Relaxed point defects in Zn2SnO4 (Imma)

Each is one defect in a periodic cell, named by the atoms that it adds and removes. Nearby atoms may have rearranged, and its site needn't be the most stable one. Unless it was free, the lattice is the bulk crystal's, which may come from another functional.

One interstitial H atom (HO48Sn12Zn24, charge +1), loosely relaxed in r2SCAN:
85
Lattice="5.9959 0 -8.6722 5.9959 0 8.6722 2.9979 -9.3546 4.3361" pbc="T T T"
O 5.831 -0.105 -6.604
H 4.825 -0.176 -6.502
Zn 6.063 -1.781 -5.429
O 7.62 -4.695 -4.33
O 4.427 -1.576 -4.311
O 7.626 -1.583 -4.291
Zn 5.989 -4.627 -3.131
O 9.031 -6.351 -2.3
O 9.019 -3.026 -2.284
O 3.014 -0.094 -2.303
O 9.013 -0.105 -2.298
Zn 7.416 -7.519 -2.204
Zn 4.506 -1.556 -2.156
Zn 7.52 -1.556 -2.146
O 5.917 -6.27 -2.019
O 6.01 -2.996 -2.031
O 6.009 -0.095 -2.037
Zn 9.011 -4.669 -1.196
Sn 6.044 -9.347 -0.003
O 7.409 -7.759 -0.044
O 10.596 -7.796 -0.035
Sn 5.977 -6.224 0.036
O 4.592 -4.665 0.029
O 7.397 -4.684 0.011
O 10.61 -4.69 0.009
Sn 6 -3.114 0.005
O 4.604 -1.551 0.005
O 7.404 -1.557 -0.008
O 10.601 -1.571 -0.024
O 1.396 -1.549 0.008
Zn 9.002 -7.793 1.21
Zn 3.005 -1.571 1.227
Zn 8.98 -1.608 1.19
O 12.015 -6.16 2.042
O 12.01 -3.284 2.033
O 6.015 -3.221 2.043
O 5.994 -6.143 2.065
Zn 1.526 -4.703 2.165
Zn 4.512 -4.656 2.174
Zn 7.507 -4.682 2.176
Zn 10.499 -4.707 2.164
O 3.026 -6.156 2.291
O 9.004 -6.143 2.303
O 3.003 -3.227 2.317
O 9.012 -3.231 2.296
Zn 6.019 -7.809 3.135
Zn 11.999 -7.807 3.124
Zn 6.01 -1.562 3.123
Sn 9.007 -9.35 4.336
Sn 3.033 -6.244 4.317
Sn 9.008 -6.234 4.342
O 4.427 -4.695 4.332
O 7.609 -4.675 4.322
O 10.406 -4.672 4.321
Sn 9.002 -3.121 4.335
O 4.407 -1.556 4.34
O 7.631 -1.537 4.321
Sn 3.003 -0.002 4.337
O 4.397 -7.842 4.404
O 7.604 -7.797 4.363
O 10.416 -7.796 4.369
O 13.613 -7.803 4.386
Sn 3.034 -3.134 4.357
Zn 6.035 -4.665 5.559
O 9.029 -9.248 6.381
O 8.991 -6.333 6.376
O 9.002 -3.009 6.375
Zn 7.507 -7.802 6.507
Zn 10.475 -7.778 6.518
Zn 4.563 -7.715 6.5
Zn 4.513 -1.567 6.493
Zn 7.514 -1.557 6.491
O 12.184 -9.273 6.615
O 5.937 -9.246 6.631
O 6.033 -6.319 6.639
O 6.02 -3.006 6.63
O 6.013 -0.101 6.608
Zn 9.001 -4.672 7.451
O 7.411 -7.81 8.647
O 10.616 -7.814 8.629
Sn 5.995 -0.014 8.627
Sn 6.023 -6.24 8.681
O 7.414 -4.68 8.687
Sn 6.011 -3.131 8.668
Zn 9.01 -7.805 9.861

One interstitial H atom (HO48Sn12Zn24, charge -1), loosely relaxed in r2SCAN:
85
Lattice="5.9959 0 -8.6722 5.9959 0 8.6722 2.9979 -9.3546 4.3361" pbc="T T T"
Zn 5.983 -1.569 -5.581
O 7.554 -4.693 -4.37
Sn 8.937 -3.114 -4.368
O 7.571 -1.555 -4.345
O 4.417 -1.515 -4.307
Zn 5.996 -4.656 -3.116
O 8.968 -9.274 -2.304
O 8.991 -6.339 -2.31
O 8.967 -3.012 -2.318
O 8.998 -0.121 -2.306
O 2.999 0.001 -2.253
Zn 7.498 -7.803 -2.174
Zn 7.494 -1.555 -2.173
O 6.002 -6.332 -2.065
Zn 4.485 -1.49 -2.129
O 5.991 -2.99 -2.043
O 6.023 -0.099 -2.03
Zn 9.003 -4.671 -1.241
Sn 6 -9.312 0.042
O 7.407 -7.768 -0.026
O 10.579 -7.826 0.008
Sn 11.987 -6.266 0.031
Sn 6.001 -6.194 -0.049
O 10.581 -4.696 0.013
O 4.586 -4.641 -0.022
O 7.411 -4.64 -0.022
Sn 5.997 -3.109 -0.006
O 1.379 -1.586 -0.038
O 7.418 -1.559 -0.002
O 10.57 -1.598 -0.039
O 4.614 -1.544 0.004
Sn 6.05 -0.002 0.022
Sn 11.939 -0.04 -0.016
Zn 8.985 -7.794 1.227
Zn 2.983 -1.554 1.191
Zn 9.004 -1.545 1.236
O 6.004 -6.068 1.936
O 6.002 -3.199 2.034
O 11.987 -3.221 2.002
O 11.987 -6.135 2.05
Zn 4.497 -4.668 2.164
Zn 7.501 -4.656 2.171
Zn 10.491 -4.663 2.163
O 2.994 -6.152 2.282
O 9 -6.128 2.298
O 2.971 -3.214 2.257
O 9.018 -3.194 2.295
Zn 11.991 -7.811 3.104
Zn 6.008 -1.559 3.137
Zn 5.999 -7.61 3.246
O 13.558 -7.806 4.34
Sn 2.993 -6.246 4.321
H 5.994 -6.231 4.327
Sn 9 -6.217 4.341
O 10.427 -4.661 4.319
O 4.295 -4.617 4.285
O 7.697 -4.589 4.306
Sn 9.046 -3.077 4.343
O 4.378 -1.57 4.323
Sn 2.997 -0.006 4.328
O 4.292 -7.88 4.352
O 7.698 -7.849 4.373
O 10.431 -7.776 4.355
O 7.615 -1.526 4.363
Zn 5.992 -4.854 5.413
O 9.019 -9.253 6.405
O 9.001 -6.315 6.377
O 9.019 -2.961 6.391
Zn 4.492 -7.812 6.486
Zn 7.498 -7.797 6.498
Zn 10.493 -7.788 6.509
Zn 4.509 -1.622 6.455
Zn 7.496 -1.554 6.5
O 5.99 -9.266 6.626
O 5.996 -3.113 6.575
O 5.971 -0.151 6.605
O 11.996 -9.244 6.658
O 5.99 -6.398 6.72
Zn 8.982 -4.646 7.439
O 10.592 -7.77 8.647
Sn 5.992 -3.153 8.618
O 7.405 -7.826 8.681
O 7.397 -4.695 8.684
Zn 9.005 -7.821 9.891
Zn 7.496 -4.68 10.821

One interstitial H atom (HO48Sn12Zn24, atomic moments summing to 0.7 μB), loosely relaxed in r2SCAN:
85
Lattice="5.9959 0 -8.6722 5.9959 0 8.6722 2.9979 -9.3546 4.3361" pbc="T T T"
Zn 5.994 -1.558 -5.569
O 7.582 -4.678 -4.355
Sn 8.979 -6.239 -4.346
Sn 8.972 -3.113 -4.349
O 7.587 -1.552 -4.339
O 4.405 -1.541 -4.326
Zn 5.996 -4.671 -3.116
O 8.988 -9.255 -2.309
O 8.994 -6.339 -2.308
O 8.986 -3.013 -2.308
O 3.002 -0.078 -2.296
O 8.992 -0.106 -2.308
Zn 7.496 -7.8 -2.174
Zn 7.494 -1.555 -2.175
Zn 4.498 -1.541 -2.161
O 5.998 -6.339 -2.052
O 5.998 -3.008 -2.042
O 6.003 -0.1 -2.04
Zn 8.995 -4.674 -1.23
Sn 5.999 -9.339 0.001
O 7.401 -7.786 -0.018
O 10.586 -7.798 -0.01
Sn 5.999 -6.226 -0.022
Sn 11.988 -6.242 0.008
O 4.596 -4.668 -0.002
O 7.399 -4.668 -0.002
O 10.587 -4.681 0.005
Sn 5.998 -3.115 -0.005
O 1.39 -1.563 -0.025
O 4.604 -1.552 -0.009
O 7.402 -1.559 -0.01
O 10.586 -1.57 -0.022
Sn 6.017 0.001 0.002
Sn 11.971 -0.008 -0.013
Zn 8.991 -7.791 1.219
Zn 2.991 -1.556 1.203
Zn 8.995 -1.555 1.22
O 5.999 -6.116 2.005
O 11.99 -6.129 2.039
O 5.999 -3.215 2.036
O 11.989 -3.218 2.025
Zn 4.494 -4.668 2.159
Zn 7.501 -4.665 2.163
Zn 10.493 -4.666 2.163
O 2.998 -6.133 2.29
O 8.994 -6.126 2.296
O 2.99 -3.216 2.283
O 9 -3.211 2.297
Zn 6.002 -7.771 3.12
Zn 11.99 -7.799 3.104
Zn 6.001 -1.558 3.121
O 4.368 -7.82 4.332
O 7.626 -7.812 4.344
O 10.406 -7.79 4.343
O 13.578 -7.799 4.336
H 5.997 -6.233 4.329
Sn 9.01 -6.229 4.334
O 4.366 -4.655 4.317
O 10.405 -4.668 4.324
O 7.626 -4.646 4.327
Sn 9.015 -3.102 4.338
O 4.389 -1.56 4.334
O 7.602 -1.548 4.348
Zn 5.992 -4.695 5.539
O 9.001 -9.25 6.379
O 8.995 -6.332 6.37
O 9.001 -2.997 6.378
Zn 4.492 -7.8 6.497
Zn 7.499 -7.797 6.503
Zn 10.494 -7.795 6.503
Zn 4.496 -1.573 6.483
Zn 7.495 -1.555 6.498
O 5.993 -9.251 6.623
O 11.994 -9.248 6.634
O 5.993 -3.034 6.62
O 5.988 -0.116 6.618
O 5.994 -6.349 6.654
Zn 8.993 -4.669 7.448
Sn 5.994 -9.35 8.663
O 7.397 -7.798 8.661
O 10.592 -7.787 8.655
O 7.395 -4.681 8.677
Sn 5.994 -3.128 8.657
Zn 8.993 -7.798 9.886
Zn 7.494 -4.672 10.83
